Relaxed structures: C2 Ni5Ge3(100) on Fm-3m TiN(100)

2 cells of Ni5Ge3(100) on 9 of TiN(100), with [011] along [011]; the film is strained by +1.0% and −4.7% in the plane and +1.9% along its normal. The learned potential PET-MAD placed the film on the substrate, for up to three pairs of terminations. DFT then relaxed up to 6 Å on each side of the interface, with the rest of the substrate held and the rest of the film rigid, and the same atoms of each slab alone.

The interface (36 Ge, 54 N, 60 Ni and 54 Ti atoms), relaxed in r2SCAN+rVV10:
204
Lattice="8.9787 0 0 0 8.9787 0 0 0 40.32" pbc="T T F"
N 0.001 0 7.424
N 2.994 0 7.424
N 5.987 0 7.424
N 0.001 2.993 7.424
N 2.994 2.993 7.424
N 5.987 2.993 7.424
N 0.001 5.985 7.424
N 2.994 5.985 7.424
N 5.987 5.985 7.424
Ti 1.496 1.494 7.606
Ti 4.489 1.494 7.606
Ti 7.482 1.494 7.606
Ti 1.496 4.487 7.606
Ti 4.489 4.487 7.606
Ti 7.482 4.487 7.606
Ti 1.496 7.48 7.606
Ti 4.489 7.48 7.606
Ti 7.482 7.48 7.606
N 1.496 1.495 9.587
N 4.489 1.495 9.587
N 7.482 1.495 9.587
Ti 2.991 2.991 9.607
Ti 5.984 2.991 9.607
Ti 8.976 2.991 9.607
N 1.496 4.488 9.587
N 4.489 4.488 9.587
N 7.482 4.488 9.587
Ti 2.991 5.984 9.607
Ti 5.984 5.984 9.607
Ti 8.976 5.984 9.607
N 1.496 7.481 9.587
N 4.489 7.481 9.587
N 7.482 7.481 9.587
Ti 2.991 8.977 9.607
Ti 5.984 8.977 9.607
Ti 8.976 8.977 9.607
Ti 1.494 1.496 11.687
Ti 4.487 1.496 11.687
Ti 7.48 1.496 11.687
N -0.001 2.992 11.717
N 2.992 2.992 11.717
N 5.985 2.992 11.717
Ti 1.494 4.489 11.687
Ti 4.487 4.489 11.687
Ti 7.48 4.489 11.687
N -0.001 5.984 11.717
N 2.992 5.984 11.717
N 5.985 5.984 11.717
Ti 1.494 7.482 11.687
Ti 4.487 7.482 11.687
Ti 7.48 7.482 11.687
N -0.001 8.977 11.717
N 2.992 8.977 11.717
N 5.985 8.977 11.717
Ti 2.988 0.002 13.808
Ti 5.984 0 13.809
N 1.49 1.499 13.81
N 4.488 1.497 13.777
N 7.485 1.502 13.81
Ti 0.002 2.992 13.828
Ti 2.993 2.993 13.815
Ti 5.981 2.994 13.803
N 1.489 4.487 13.81
N 4.49 4.488 13.798
N 7.482 4.486 13.81
Ti 2.989 5.98 13.809
Ti 5.983 5.984 13.811
Ti 8.975 5.988 13.805
N 1.492 7.484 13.773
N 4.486 7.481 13.765
N 7.482 7.48 13.796
Ti 8.973 8.975 13.8
Ti 4.497 7.488 15.834
N 2.988 0.002 15.919
N 5.977 0.005 15.911
Ti 1.484 1.509 15.923
Ti 4.481 1.533 15.871
Ti 7.492 1.495 15.934
Ti 4.472 4.445 15.896
Ti 1.489 4.475 15.929
Ti 7.495 4.482 15.93
N 2.989 5.989 15.906
N 5.976 5.983 15.929
Ti 1.448 7.487 15.861
Ti 7.507 7.495 15.906
N 0.004 0.012 15.969
N 0 2.992 16.004
N 2.979 2.989 15.989
N 5.987 2.988 15.963
N 8.978 5.981 15.973
N 4.482 1.505 17.945
Ti 3.033 6.06 17.925
N 1.484 7.489 17.898
N 4.465 7.466 17.938
N 7.477 7.484 17.947
Ti 3.04 8.945 17.95
N 7.482 1.492 18.029
N 4.486 4.485 17.994
N 7.474 4.487 17.997
Ti 5.916 6.015 17.963
Ti 5.904 8.95 17.957
N 1.5 1.485 18.113
Ti 3.003 2.943 18.128
Ti 0.009 2.996 18.076
Ti 5.939 2.963 18.068
N 1.502 4.521 18.053
Ti 0.02 6.032 18.074
Ti 0.043 8.964 18.146
Ni 7.143 1.108 19.836
Ni 7.176 4.786 19.828
Ni 7.138 7.5 19.786
Ni 2.002 0.891 19.918
Ni 4.443 4.429 19.907
Ni 2.021 5.165 19.86
Ge 1.75 7.382 20.579
Ge 5.131 8.701 20.648
Ge 6.089 2.953 20.84
Ni 0.031 8.848 20.842
Ni 2.028 2.992 20.928
Ge 0.174 4.204 20.854
Ni 4.053 1.931 21.42
Ni 3.84 6.424 21.362
Ni 8.571 6.41 21.384
Ge 6.075 6.065 21.475
Ni 8.435 2.125 21.556
Ni 3.186 8.701 21.99
Ni 6.266 1.097 22.232
Ge 3.525 4.168 22.207
Ge 1.443 1.177 22.339
Ni 7.399 4.347 22.318
Ni 1.709 5.543 22.263
Ge 7.574 8.246 22.469
Ni 0.861 7.794 23.111
Ni 5.298 7.766 23.083
Ni 5.36 3.231 23.202
Ni 0.842 3.336 23.186
Ge 3.162 6.967 23.736
Ge 4.468 1.126 23.767
Ge 7.683 2.461 23.819
Ge 8.913 5.653 23.8
Ni 2.322 0.339 24.413
Ni 6.819 0.248 24.524
Ni 2.396 4.761 24.475
Ni 6.793 4.769 24.602
Ge 1.723 2.486 25.189
Ge 4.523 4.164 25.172
Ge 6.169 6.941 25.152
Ge 0.034 8.651 25.17
Ni 5.98 2.454 25.436
Ni 0.014 3.954 25.432
Ni 1.49 6.943 25.436
Ni 4.503 8.443 25.432
Ni 8.192 1.659 26.129
Ni 3.702 6.149 26.129
Ni 3.695 1.652 26.152
Ni 8.185 6.141 26.152
Ni 1.411 0.843 26.845
Ni 2.9 3.858 26.848
Ni 5.9 5.332 26.845
Ni 7.389 8.348 26.848
Ge 5.703 0.843 27.092
Ge 7.382 3.651 27.085
Ge 1.213 5.332 27.092
Ge 2.892 8.14 27.085
Ni 0.562 3.03 27.792
Ni 5.075 3 27.8
Ni 0.586 7.489 27.8
Ni 5.051 7.519 27.792
Ge 8.714 0.839 28.449
Ge 4.224 5.329 28.449
Ge 2.883 2.178 28.451
Ge 7.372 6.667 28.451
Ni 6.514 0.049 29.14
Ni 2.025 4.538 29.14
Ni 6.596 4.462 29.133
Ni 2.107 8.951 29.133
Ge 5.839 2.264 29.931
Ge 8.802 3.791 29.932
Ge 1.35 6.753 29.931
Ge 4.313 8.28 29.932
Ni 1.368 2.077 30.249
Ni 5.857 6.567 30.249
Ni 4.14 3.818 30.253
Ni 8.63 8.308 30.253
Ni 3.685 1.417 30.576
Ni 7.948 1.638 30.578
Ni 8.174 5.906 30.576
Ni 3.458 6.128 30.578
Ni 5.912 0.471 31.531
Ni 6.999 3.872 31.528
Ni 1.423 4.96 31.531
Ni 2.51 8.361 31.528
Ge 0.645 0.601 32.106
Ge 2.645 3.093 32.09
Ge 5.135 5.09 32.106
Ge 7.135 7.582 32.09
Ni 4.938 2.708 32.391
Ni 0.264 2.898 32.38
Ni 0.448 7.198 32.391
Ni 4.753 7.387 32.38
Ge 3.997 0.614 32.929
Ge 7.146 1.961 32.926
Ge 8.487 5.103 32.929
Ge 2.657 6.45 32.926

The strained slab of C2 Ni5Ge3(100) alone (36 Ge and 60 Ni atoms), relaxed in r2SCAN+rVV10:
96
Lattice="8.9787 0 0 0 8.9787 0 0 0 25.92" pbc="T T F"
Ni 2.529 0.416 6.572
Ni 6.945 0.491 6.569
Ni 7.018 4.905 6.572
Ni 2.455 4.98 6.569
Ge 6.279 2.693 6.803
Ge 0.242 4.242 6.803
Ge 1.79 7.182 6.803
Ge 4.731 8.732 6.803
Ni 1.863 2.639 7.113
Ni 4.677 4.317 7.112
Ni 6.353 7.128 7.113
Ni 0.188 8.807 7.112
Ni 4.151 1.917 7.712
Ni 8.441 2.114 7.718
Ni 8.64 6.407 7.712
Ni 3.951 6.603 7.718
Ge 1.389 1.054 8.707
Ni 6.283 1.24 8.738
Ge 3.093 3.839 8.707
Ni 7.777 4.253 8.742
Ge 5.879 5.543 8.707
Ni 1.794 5.729 8.738
Ge 7.583 8.328 8.707
Ni 3.288 8.742 8.742
Ni 0.9 3.235 9.542
Ni 5.281 3.349 9.537
Ni 5.389 7.725 9.542
Ni 0.791 7.838 9.537
Ge 4.479 1.179 10.202
Ge 7.697 2.442 10.198
Ge 8.968 5.669 10.202
Ge 3.208 6.932 10.198
Ni 6.863 0.234 10.903
Ni 2.273 0.339 10.902
Ni 2.374 4.723 10.903
Ni 6.763 4.828 10.902
Ge 1.699 2.484 11.617
Ge 4.521 4.153 11.605
Ge 6.189 6.973 11.617
Ge 0.032 8.642 11.605
Ni 5.974 2.453 11.832
Ni 0.009 3.953 11.828
Ni 1.485 6.942 11.832
Ni 4.498 8.442 11.828
Ni 3.69 1.651 12.549
Ni 8.186 1.659 12.525
Ni 3.697 6.148 12.525
Ni 8.179 6.141 12.549
Ni 1.405 0.842 13.241
Ni 2.894 3.858 13.245
Ni 5.895 5.331 13.241
Ni 7.384 8.347 13.245
Ge 5.697 0.842 13.488
Ge 7.376 3.65 13.481
Ge 1.208 5.331 13.488
Ge 2.887 8.14 13.481
Ni 0.556 3.029 14.188
Ni 5.07 2.999 14.197
Ni 0.581 7.489 14.197
Ni 5.046 7.518 14.188
Ge 8.708 0.838 14.845
Ge 2.877 2.177 14.847
Ge 4.219 5.328 14.845
Ge 7.367 6.666 14.847
Ni 6.508 0.048 15.536
Ni 2.019 4.537 15.536
Ni 6.591 4.461 15.529
Ni 2.101 8.95 15.529
Ge 5.833 2.263 16.328
Ge 8.797 3.79 16.328
Ge 1.344 6.752 16.328
Ge 4.308 8.279 16.328
Ni 1.363 2.076 16.645
Ni 4.135 3.818 16.649
Ni 5.852 6.566 16.645
Ni 8.624 8.307 16.649
Ni 3.679 1.416 16.973
Ni 7.942 1.637 16.975
Ni 8.168 5.905 16.973
Ni 3.453 6.127 16.975
Ni 5.906 0.47 17.928
Ni 6.993 3.871 17.924
Ni 1.417 4.96 17.928
Ni 2.504 8.36 17.924
Ge 0.64 0.6 18.502
Ge 2.64 3.092 18.486
Ge 5.129 5.089 18.502
Ge 7.129 7.582 18.486
Ni 4.932 2.707 18.787
Ni 0.259 2.897 18.777
Ni 0.443 7.197 18.787
Ni 4.748 7.386 18.777
Ge 3.992 0.613 19.325
Ge 7.141 1.96 19.322
Ge 8.481 5.102 19.325
Ge 2.652 6.449 19.322

The interface (36 Ge, 54 N, 60 Ni and 54 Ti atoms), relaxed in r2SCAN+rVV10:
204
Lattice="8.9787 0 0 0 8.9787 0 0 0 40.32" pbc="T T F"
N 0.001 0 7.181
N 2.994 0 7.181
N 5.987 0 7.181
N 0.001 2.993 7.181
N 2.994 2.993 7.181
N 5.987 2.993 7.181
N 0.001 5.985 7.181
N 2.994 5.985 7.181
N 5.987 5.985 7.181
Ti 1.496 1.494 7.363
Ti 4.489 1.494 7.363
Ti 7.482 1.494 7.363
Ti 1.496 4.487 7.363
Ti 4.489 4.487 7.363
Ti 7.482 4.487 7.363
Ti 1.496 7.48 7.363
Ti 4.489 7.48 7.363
Ti 7.482 7.48 7.363
N 1.496 1.495 9.344
N 4.489 1.495 9.344
N 7.482 1.495 9.344
N 1.496 4.488 9.344
N 4.489 4.488 9.344
N 7.482 4.488 9.344
N 1.496 7.481 9.344
N 4.489 7.481 9.344
N 7.482 7.481 9.344
Ti 2.991 2.991 9.364
Ti 5.984 2.991 9.364
Ti 8.976 2.991 9.364
Ti 2.991 5.984 9.364
Ti 5.984 5.984 9.364
Ti 8.976 5.984 9.364
Ti 2.991 8.977 9.364
Ti 5.984 8.977 9.364
Ti 8.976 8.977 9.364
Ti 1.494 1.496 11.444
Ti 4.487 1.496 11.444
Ti 7.48 1.496 11.444
Ti 1.494 4.489 11.444
Ti 4.487 4.489 11.444
Ti 7.48 4.489 11.444
Ti 1.494 7.482 11.444
Ti 4.487 7.482 11.444
Ti 7.48 7.482 11.444
N -0.001 2.992 11.474
N 2.992 2.992 11.474
N 5.985 2.992 11.474
N -0.001 5.984 11.474
N 2.992 5.984 11.474
N 5.985 5.984 11.474
N -0.001 8.977 11.474
N 2.992 8.977 11.474
N 5.985 8.977 11.474
N 1.495 1.501 13.538
N 4.49 1.498 13.534
N 7.485 1.499 13.534
N 1.499 7.48 13.548
N 7.483 7.48 13.538
Ti 2.995 0.001 13.576
Ti 5.985 0 13.564
Ti 0.002 2.998 13.567
Ti 2.993 2.999 13.568
Ti 5.987 2.991 13.568
N 1.498 4.49 13.55
N 4.49 4.491 13.568
N 7.484 4.489 13.555
Ti 0.006 5.984 13.57
Ti 2.994 5.984 13.576
Ti 5.985 5.985 13.572
N 4.489 7.477 13.559
Ti 0 8.978 13.566
Ti 1.508 1.506 15.643
Ti 4.493 1.506 15.622
Ti 7.496 1.497 15.619
Ti 7.495 7.469 15.637
N 0.011 0.003 15.697
N 0.009 2.995 15.707
N 2.995 2.996 15.708
N 5.992 2.988 15.699
Ti 1.497 4.497 15.676
Ti 4.494 4.476 15.69
Ti 7.489 4.507 15.678
N 0.009 5.989 15.725
N 2.998 5.992 15.734
N 5.979 5.989 15.713
Ti 1.479 7.472 15.654
Ti 4.493 7.484 15.653
N 2.99 8.977 15.675
N 5.989 8.976 15.696
Ti 6.023 0.018 17.743
N 1.486 1.516 17.705
N 4.51 1.493 17.706
Ti 5.997 2.867 17.74
N 7.49 4.478 17.709
N 7.487 7.466 17.677
Ti 3.006 8.965 17.704
Ti 8.954 0.029 17.763
N 7.493 1.487 17.768
Ti 0.045 2.951 17.8
Ti 3.008 2.968 17.782
N 1.511 4.523 17.765
N 4.498 4.484 17.809
Ti 0.052 6.042 17.824
Ti 2.967 5.989 17.781
Ti 5.949 6.058 17.753
N 1.495 7.474 17.807
N 4.495 7.494 17.864
Ni 4.868 4.123 19.669
Ge 7.254 4.625 19.703
Ni 4.763 7.937 19.827
Ni 0.511 8.252 20.093
Ge 2.749 0.393 20.223
Ge 7.089 7.815 20.302
Ni 0.243 3.599 20.386
Ge 2.556 3.228 20.468
Ge 8.779 1.346 20.834
Ni 4.415 1.886 20.754
Ni 6.836 2.628 20.768
Ge 4.246 5.871 20.984
Ni 8.52 6.069 20.961
Ni 2.526 7.237 21.072
Ni 6.048 0.484 21.805
Ni 1.704 5.016 21.843
Ni 6.213 4.773 21.944
Ni 1.573 0.263 22.186
Ni 3.887 3.948 22.274
Ni 5.746 7.153 22.314
Ni 8.208 8.408 22.275
Ni 1.289 2.705 22.469
Ge 3.913 8.575 22.531
Ge 8.412 4.137 22.597
Ge 0.993 6.982 22.734
Ge 5.651 2.55 22.78
Ni 7.877 1.792 23.198
Ni 3.416 1.692 23.337
Ni 7.765 6.207 23.435
Ni 3.34 6.275 23.356
Ge 2.404 4.208 24.085
Ge 5.591 5.561 24.118
Ge 6.88 8.726 24.1
Ge 1.152 1.128 24.227
Ni 4.712 3.369 24.746
Ni 0.242 7.868 24.725
Ni 4.707 7.887 24.707
Ni 0.189 3.383 24.751
Ge 4.09 1.049 25.479
Ge 6.904 2.726 25.462
Ge 8.579 5.539 25.479
Ge 2.415 7.215 25.462
Ni 8.374 1.033 25.711
Ni 2.409 2.533 25.706
Ni 3.885 5.522 25.711
Ni 6.898 7.022 25.706
Ni 1.608 0.238 26.404
Ni 6.09 0.231 26.427
Ni 1.601 4.721 26.427
Ni 6.097 4.728 26.404
Ni 5.295 2.437 27.123
Ni 8.295 3.911 27.119
Ni 0.805 6.927 27.123
Ni 3.806 8.4 27.119
Ge 0.798 2.23 27.359
Ge 3.608 3.911 27.366
Ge 5.287 6.72 27.359
Ge 8.097 8.4 27.366
Ni 2.966 1.568 28.101
Ni 7.488 1.572 28.126
Ni 2.998 6.061 28.126
Ni 7.455 6.058 28.101
Ge 5.315 0.726 28.733
Ge 6.592 3.855 28.688
Ge 0.826 5.215 28.733
Ge 2.103 8.345 28.688
Ni 4.381 3.211 29.382
Ni 8.87 7.701 29.382
Ni 8.883 3.132 29.496
Ni 4.393 7.622 29.496
Ge 2.211 2.367 30.162
Ge 6.7 6.856 30.162
Ge 8.245 0.841 30.277
Ge 3.756 5.331 30.277
Ni 6.353 2.263 30.501
Ni 1.864 6.752 30.501
Ni 3.949 0.927 30.573
Ni 8.438 5.416 30.573
Ni 1.481 0.147 30.805
Ni 5.97 4.637 30.805
Ni 1.612 4.39 31.011
Ni 6.101 8.88 31.011
Ni 0.593 2.281 31.782
Ni 3.873 3.376 31.792
Ni 5.082 6.771 31.782
Ni 8.362 7.866 31.792
Ge 7.755 3.602 32.074
Ge 3.266 8.092 32.074
Ni 7.46 1.263 32.538
Ni 2.97 5.753 32.538
Ge 5.137 1.579 32.595
Ge 0.648 6.068 32.595
Ni 2.719 1.276 32.661
Ni 7.208 5.765 32.661
Ge 0.593 0.394 33.15
Ge 5.082 4.883 33.15

The strained slab of C2 Ni5Ge3(100) alone (36 Ge and 60 Ni atoms), relaxed in r2SCAN+rVV10:
96
Lattice="8.9787 0 0 0 8.9787 0 0 0 26.88" pbc="T T F"
Ge 2.639 0.061 6.679
Ge 7.129 4.551 6.679
Ni 5.019 3.649 7.246
Ni 0.529 8.139 7.246
Ge 2.635 3.36 7.326
Ni 0.302 3.706 7.324
Ge 7.124 7.849 7.326
Ni 4.791 8.195 7.324
Ge 0.021 1.362 7.688
Ge 4.511 5.851 7.689
Ni 3.908 1.535 8.065
Ni 7.199 2.68 8.095
Ni 8.398 6.024 8.065
Ni 2.709 7.17 8.095
Ni 6.153 0.568 8.814
Ni 1.663 5.057 8.814
Ni 1.775 0.315 9.021
Ni 6.264 4.804 9.021
Ni 3.842 4.116 9.344
Ni 8.332 8.605 9.344
Ni 1.319 2.7 9.376
Ni 5.809 7.189 9.376
Ge 8.453 4.124 9.601
Ge 3.963 8.613 9.601
Ge 5.512 2.578 9.661
Ge 1.023 7.067 9.661
Ni 7.761 1.835 10.403
Ni 3.271 6.325 10.403
Ni 3.323 1.759 10.46
Ni 7.812 6.248 10.46
Ge 1.102 1.087 11.138
Ge 2.385 4.225 11.12
Ge 5.591 5.577 11.138
Ge 6.874 8.714 11.12
Ni 0.229 3.383 11.744
Ni 4.756 3.375 11.745
Ni 0.267 7.864 11.745
Ni 4.719 7.873 11.743
Ge 4.104 1.047 12.502
Ge 6.919 2.724 12.486
Ge 8.594 5.537 12.502
Ge 2.429 7.213 12.486
Ni 8.389 1.031 12.734
Ni 2.423 2.531 12.73
Ni 3.899 5.521 12.734
Ni 6.912 7.02 12.73
Ni 1.622 0.237 13.428
Ni 6.111 4.726 13.428
Ni 6.104 0.229 13.451
Ni 1.615 4.719 13.451
Ni 5.309 2.436 14.146
Ni 8.309 3.909 14.143
Ni 0.82 6.925 14.146
Ni 3.82 8.399 14.143
Ge 0.812 2.228 14.383
Ge 3.622 3.909 14.39
Ge 5.301 6.718 14.383
Ge 8.111 8.399 14.39
Ni 2.98 1.567 15.124
Ni 7.502 1.57 15.149
Ni 3.012 6.059 15.149
Ni 7.469 6.056 15.124
Ge 6.606 3.853 15.711
Ge 2.117 8.343 15.711
Ge 5.33 0.724 15.757
Ge 0.84 5.213 15.757
Ni 4.395 3.209 16.406
Ni 8.884 7.699 16.406
Ni 8.897 3.131 16.52
Ni 4.407 7.62 16.52
Ge 2.225 2.365 17.186
Ge 6.714 6.854 17.186
Ge 8.259 0.84 17.3
Ge 3.77 5.329 17.3
Ni 6.367 2.261 17.525
Ni 1.878 6.75 17.525
Ni 3.963 0.925 17.597
Ni 8.452 5.414 17.597
Ni 1.495 0.146 17.829
Ni 5.984 4.635 17.829
Ni 1.626 4.388 18.034
Ni 6.115 8.878 18.034
Ni 0.607 2.28 18.805
Ni 3.887 3.374 18.816
Ni 5.096 6.769 18.805
Ni 8.376 7.864 18.816
Ge 7.77 3.6 19.098
Ge 3.28 8.09 19.098
Ni 7.474 1.262 19.561
Ge 5.151 1.577 19.619
Ni 2.985 5.751 19.561
Ge 0.662 6.066 19.619
Ni 2.733 1.274 19.685
Ni 7.222 5.763 19.685
Ge 0.607 0.392 20.173
Ge 5.096 4.881 20.173

The interface (36 Ge, 54 N, 60 Ni and 54 Ti atoms), relaxed in r2SCAN+rVV10:
204
Lattice="8.9787 0 0 0 8.9787 0 0 0 40.32" pbc="T T F"
N 0.001 0 7.311
N 2.994 0 7.311
N 5.987 0 7.311
N 0.001 2.993 7.311
N 2.994 2.993 7.311
N 5.987 2.993 7.311
N 0.001 5.985 7.311
N 2.994 5.985 7.311
N 5.987 5.985 7.311
Ti 1.496 1.494 7.494
Ti 4.489 1.494 7.494
Ti 7.482 1.494 7.494
Ti 1.496 4.487 7.494
Ti 4.489 4.487 7.494
Ti 7.482 4.487 7.494
Ti 1.496 7.48 7.494
Ti 4.489 7.48 7.494
Ti 7.482 7.48 7.494
N 1.496 1.495 9.475
N 4.489 1.495 9.475
N 7.482 1.495 9.475
Ti 2.991 2.991 9.495
Ti 5.984 2.991 9.495
Ti 8.976 2.991 9.495
N 1.496 4.488 9.475
N 4.489 4.488 9.475
N 7.482 4.488 9.475
Ti 2.991 5.984 9.495
Ti 5.984 5.984 9.495
Ti 8.976 5.984 9.495
N 1.496 7.481 9.475
N 4.489 7.481 9.475
N 7.482 7.481 9.475
Ti 2.991 8.977 9.495
Ti 5.984 8.977 9.495
Ti 8.976 8.977 9.495
Ti 1.494 1.496 11.575
Ti 4.487 1.496 11.575
Ti 7.48 1.496 11.575
N -0.001 2.992 11.604
N 2.992 2.992 11.604
N 5.985 2.992 11.604
Ti 1.494 4.489 11.575
Ti 4.487 4.489 11.575
Ti 7.48 4.489 11.575
N -0.001 5.984 11.604
N 2.992 5.984 11.604
N 5.985 5.984 11.604
Ti 1.494 7.482 11.575
Ti 4.487 7.482 11.575
Ti 7.48 7.482 11.575
N -0.001 8.977 11.604
N 2.992 8.977 11.604
N 5.985 8.977 11.604
Ti 0.001 0.001 13.704
Ti 2.988 0.004 13.703
N 1.498 1.5 13.671
N 4.49 1.496 13.695
N 7.48 1.495 13.675
Ti 0.001 2.991 13.697
Ti 2.995 2.993 13.705
Ti 5.988 2.995 13.7
N 1.498 4.493 13.676
N 4.491 4.487 13.677
N 7.485 4.49 13.681
Ti 0.003 5.987 13.697
Ti 2.996 5.989 13.698
Ti 5.988 5.983 13.703
N 1.495 7.483 13.675
N 4.49 7.483 13.673
N 7.483 7.481 13.679
Ti 5.987 8.977 13.698
N 2.989 0.004 15.836
N 8.977 0 15.833
Ti 1.486 1.507 15.78
Ti 4.503 1.5 15.801
Ti 7.472 1.511 15.786
N 3 2.999 15.846
N 5.99 2.998 15.84
N 8.976 2.995 15.837
Ti 1.475 4.492 15.796
Ti 4.51 4.501 15.785
Ti 7.491 4.502 15.809
N 2.997 5.988 15.809
Ti 1.492 7.461 15.789
Ti 4.51 7.485 15.79
Ti 7.485 7.466 15.797
N 5.991 8.976 15.83
N 0.002 5.987 15.858
N 5.992 5.986 15.861
N 1.502 1.494 17.837
N 1.541 4.519 17.838
N 4.453 7.484 17.823
Ti 2.961 0.003 17.862
Ti 8.975 0.006 17.874
N 4.482 1.496 17.939
N 7.487 1.466 17.854
Ti 0.013 2.962 17.915
Ti 2.977 3.008 17.876
Ti 5.976 3.008 17.933
N 4.494 4.488 17.91
N 7.489 4.491 17.899
Ti 3.035 5.979 17.864
N 1.481 7.526 17.862
N 7.509 7.483 17.901
Ti 5.99 8.962 17.894
Ti 0.007 5.989 18.024
Ti 5.997 5.998 17.958
Ni 4.426 1.423 19.888
Ge 5.469 8.08 20.336
Ge 6.747 2.335 20.404
Ge 0.895 3.576 20.374
Ge 2.312 6.647 20.367
Ni 0.179 5.813 20.721
Ni 8.957 1.411 20.775
Ni 4.535 5.89 20.759
Ge 2.233 0.945 20.87
Ge 6.819 5.497 20.894
Ge 4.224 3.449 21.203
Ge 8.711 8.027 21.193
Ni 3.554 8.207 21.645
Ni 6.902 0.357 21.706
Ni 2.426 4.75 21.739
Ni 8.004 3.735 21.83
Ni 1.283 2.686 22.597
Ni 1.477 6.944 22.646
Ni 5.788 7.216 22.562
Ni 3.514 1.718 22.695
Ni 5.927 2.442 22.68
Ni 0.941 0.318 22.928
Ni 5.459 4.812 22.878
Ni 8.019 6.307 22.885
Ge 3.653 6.284 23.202
Ge 8.124 1.822 23.281
Ge 5.21 0.29 23.364
Ge 0.723 4.772 23.363
Ni 3.024 3.966 24.027
Ni 7.467 8.525 24.041
Ni 3.018 8.448 24.084
Ni 7.463 3.997 24.158
Ge 2.16 1.847 24.69
Ge 6.603 6.375 24.727
Ge 5.284 3.296 24.78
Ge 0.799 7.755 24.762
Ni 4.446 1.077 25.409
Ni 8.937 1.073 25.387
Ni 4.424 5.58 25.356
Ni 8.943 5.573 25.411
Ge 6.61 0.408 26.124
Ge 8.285 3.221 26.14
Ge 2.121 4.898 26.124
Ge 3.796 7.711 26.14
Ni 2.115 0.215 26.368
Ni 3.591 3.205 26.372
Ni 6.604 4.705 26.368
Ni 8.08 7.694 26.372
Ni 1.307 2.403 27.089
Ni 5.803 2.41 27.066
Ni 1.313 6.9 27.066
Ni 5.796 6.893 27.089
Ni 5 0.12 27.785
Ni 8.001 1.594 27.781
Ni 0.511 4.609 27.785
Ni 3.511 6.083 27.781
Ge 3.314 1.594 28.028
Ge 4.993 4.402 28.021
Ge 7.803 6.083 28.028
Ge 0.503 8.892 28.021
Ni 2.74 3.749 28.693
Ni 7.15 3.828 28.686
Ni 7.229 8.238 28.693
Ni 2.66 8.317 28.686
Ge 6.28 1.639 29.394
Ge 0.547 2.889 29.403
Ge 1.791 6.129 29.394
Ge 5.036 7.379 29.403
Ni 8.712 0.721 30.096
Ni 4.119 0.82 30.1
Ni 4.223 5.21 30.096
Ni 8.608 5.31 30.1
Ni 7.712 2.839 30.849
Ni 3.223 7.328 30.849
Ge 1.915 0.245 30.889
Ge 3.645 3.009 30.894
Ni 1.758 4.326 30.853
Ge 6.404 4.734 30.889
Ge 8.134 7.498 30.894
Ni 6.248 8.816 30.853
Ni 5.576 1.974 31.882
Ni 0.879 2.187 31.877
Ni 1.087 6.464 31.882
Ni 5.369 6.676 31.877
Ni 3.146 1.443 32.514
Ni 4.847 4.245 32.517
Ni 7.635 5.932 32.514
Ni 0.358 8.735 32.517
Ge 7.75 1.407 32.8
Ge 0.318 4.353 32.8
Ge 3.26 5.896 32.8
Ge 4.808 8.843 32.8
Ni 7.09 3.608 33.013
Ni 2.52 3.687 33.018
Ni 2.601 8.097 33.013
Ni 7.009 8.177 33.018

The strained slab of C2 Ni5Ge3(100) alone (36 Ge and 60 Ni atoms), relaxed in r2SCAN+rVV10:
96
Lattice="8.9787 0 0 0 8.9787 0 0 0 25.92" pbc="T T F"
Ge 6.792 2.236 6.572
Ge 0.961 3.518 6.584
Ge 2.303 6.725 6.571
Ge 5.45 8.007 6.584
Ni 4.722 1.26 7.075
Ni 0.233 5.75 7.075
Ge 2.325 1.05 7.234
Ni 0.016 1.45 7.169
Ge 6.814 5.539 7.234
Ni 4.505 5.94 7.169
Ge 4.316 3.529 7.49
Ge 8.806 8.018 7.489
Ni 6.926 0.277 7.987
Ni 8.021 3.705 8.022
Ni 2.437 4.766 7.987
Ni 3.531 8.194 8.022
Ni 1.303 2.703 8.923
Ni 5.792 7.192 8.923
Ni 5.987 2.441 8.96
Ni 1.497 6.93 8.96
Ni 0.995 0.316 9.239
Ni 3.551 1.838 9.183
Ni 5.485 4.805 9.239
Ni 8.041 6.328 9.183
Ge 8.145 1.789 9.536
Ge 3.656 6.278 9.536
Ge 5.211 0.29 9.62
Ge 0.722 4.78 9.62
Ni 2.983 4.032 10.351
Ni 7.513 3.957 10.42
Ni 3.024 8.446 10.42
Ni 7.472 8.521 10.351
Ge 2.154 1.881 11.051
Ge 5.305 3.269 11.074
Ge 6.643 6.371 11.051
Ge 0.816 7.758 11.074
Ni 4.478 1.073 11.702
Ni 8.954 1.08 11.669
Ni 4.465 5.569 11.669
Ni 8.967 5.562 11.702
Ge 6.64 0.407 12.434
Ge 2.151 4.897 12.434
Ge 8.315 3.221 12.451
Ge 3.825 7.71 12.451
Ni 2.144 0.215 12.678
Ni 3.621 3.204 12.683
Ni 6.634 4.704 12.678
Ni 8.11 7.694 12.683
Ni 1.336 2.402 13.399
Ni 5.833 2.41 13.376
Ni 1.343 6.899 13.376
Ni 5.826 6.892 13.399
Ni 5.03 0.119 14.095
Ni 8.03 1.593 14.091
Ni 0.541 4.609 14.095
Ni 3.541 6.082 14.091
Ge 3.344 1.593 14.338
Ge 5.023 4.401 14.331
Ge 7.833 6.082 14.338
Ge 0.533 8.891 14.331
Ni 2.769 3.748 15.004
Ni 7.179 3.827 14.996
Ni 7.259 8.237 15.004
Ni 2.69 8.317 14.996
Ge 6.31 1.639 15.705
Ge 0.576 2.889 15.713
Ge 1.82 6.128 15.705
Ge 5.066 7.378 15.713
Ni 8.742 0.72 16.406
Ni 4.148 0.82 16.41
Ni 4.253 5.209 16.406
Ni 8.638 5.309 16.41
Ge 1.945 0.244 17.199
Ni 7.742 2.838 17.159
Ge 3.675 3.008 17.205
Ni 1.788 4.325 17.163
Ge 6.434 4.733 17.199
Ni 3.253 7.327 17.159
Ge 8.164 7.497 17.205
Ni 6.278 8.815 17.163
Ni 5.606 1.974 18.193
Ni 0.909 2.186 18.187
Ni 1.117 6.463 18.193
Ni 5.398 6.676 18.187
Ni 3.175 1.442 18.824
Ni 4.877 4.245 18.827
Ni 7.665 5.932 18.824
Ni 0.387 8.734 18.827
Ge 7.78 1.406 19.111
Ge 0.348 4.353 19.111
Ge 3.29 5.895 19.111
Ge 4.838 8.842 19.111
Ni 7.12 3.607 19.324
Ni 2.549 3.687 19.328
Ni 2.631 8.097 19.324
Ni 7.039 8.176 19.328
